Relaxed point defects in ZnTi3N2 (P63/mmc)

Each is one defect in a periodic cell, named by the atoms that it adds and removes. Nearby atoms may have rearranged, and its site needn't be the most stable one. Unless it was free, the lattice is the bulk crystal's, which may come from another functional.

S in place of one N atom (N35STi54Zn18), relaxed in PBEsol:
108
Lattice="-9.0269 0 0 4.5134 -7.8175 0 0 0 17.8136" pbc="T T T"
Ti -4.506 -7.811 -0.001
Ti -1.504 -7.81 0.01
Ti 1.517 -7.811 0.011
Ti -6.009 -5.208 -0.001
Ti -3.005 -5.21 -0.001
Ti 0.007 -5.21 0.01
Ti -7.514 -2.601 0.01
Ti -4.506 -2.609 0.01
Ti -1.499 -2.601 0.01
N -3.003 -6.945 1.246
N 0.006 -6.942 1.249
N 3.017 -6.945 1.246
N -4.507 -4.341 1.246
N -1.503 -4.342 1.249
N 1.515 -4.342 1.248
N -6.015 -1.735 1.249
N -3 -1.736 1.249
N 0.007 -1.729 1.248
Ti -4.507 -6.077 2.262
Ti -1.499 -6.077 2.281
Ti 1.512 -6.077 2.28
Ti -6.011 -3.472 2.28
Ti -3.003 -3.472 2.281
Ti 0.007 -3.471 2.261
Ti -7.517 -0.864 2.28
Ti -4.507 -0.865 2.26
Ti -1.497 -0.864 2.28
Zn -4.512 -7.775 4.443
Zn -5.98 -5.232 4.443
Zn -3.043 -5.231 4.443
Zn 0.004 -5.182 4.436
Zn -4.513 -2.567 4.438
Zn -1.477 -2.618 4.436
Zn 1.483 -2.618 4.436
Zn -5.984 -0.019 4.438
Zn -3.037 -0.016 4.438
Ti -4.515 -6.081 6.639
Ti -1.502 -6.086 6.589
Ti 1.498 -6.085 6.591
Ti -6.018 -3.47 6.59
Ti -3.012 -3.47 6.589
Ti -0.002 -3.476 6.61
Ti -7.519 -0.871 6.59
Ti -4.515 -0.869 6.627
Ti -1.512 -0.871 6.591
N -2.999 -6.957 7.645
N 2.996 -6.956 7.643
N -0.002 -6.948 7.64
N -4.515 -4.33 7.645
N -1.499 -4.34 7.625
N 1.496 -4.34 7.626
N -6.021 -1.739 7.64
N -3.009 -1.74 7.64
N -0.001 -1.746 7.626
Ti -1.51 -7.817 8.887
Ti -2.946 -5.175 8.86
Ti -0.002 -5.218 8.887
Ti 2.942 -5.174 8.863
Ti -7.52 -2.604 8.889
Ti -4.516 -2.611 8.887
Ti -1.511 -2.605 8.887
Ti -0.001 -0.076 8.863
Ti -3.009 0 8.886
N -1.486 -6.076 10.14
N 1.48 -6.075 10.139
N -6.035 -3.46 10.139
N -2.996 -3.46 10.14
N -0.002 -3.476 10.138
N -7.518 -0.891 10.139
N -4.515 -0.87 10.13
N -1.512 -0.892 10.139
S -4.513 -6.08 10.309
Ti -0.002 -6.96 11.175
Ti -1.501 -4.341 11.171
Ti 1.497 -4.34 11.175
Ti -6.011 -1.733 11.174
Ti -3.019 -1.734 11.175
Ti -0.001 -1.745 11.175
Ti -2.825 -7.06 11.322
Ti 2.82 -7.058 11.311
Ti -4.518 -4.128 11.322
Zn -2.951 -5.178 13.386
Zn -0.005 -5.221 13.365
Zn 2.96 -5.2 13.386
Zn -7.501 -2.594 13.365
Zn -1.515 -2.606 13.365
Zn -4.512 -2.483 13.418
Zn -5.911 -0.061 13.418
Zn -3.096 -0.051 13.418
Zn -0.015 -0.048 13.386
Ti -2.999 -6.947 15.525
Ti 3.011 -6.948 15.532
Ti -4.507 -4.336 15.525
Ti 0.007 -6.943 15.571
Ti -1.494 -4.337 15.56
Ti 1.507 -4.337 15.557
Ti -6.012 -1.734 15.574
Ti -3 -1.735 15.571
Ti 0.007 -1.739 15.557
N -4.506 -6.076 16.556
N -1.505 -6.077 16.579
N 1.517 -6.076 16.58
N -6.008 -3.477 16.578
N -3.006 -3.477 16.579
N 0.007 -3.471 16.583
N -7.52 -0.859 16.578
N -4.507 -0.865 16.595
N -1.494 -0.86 16.58
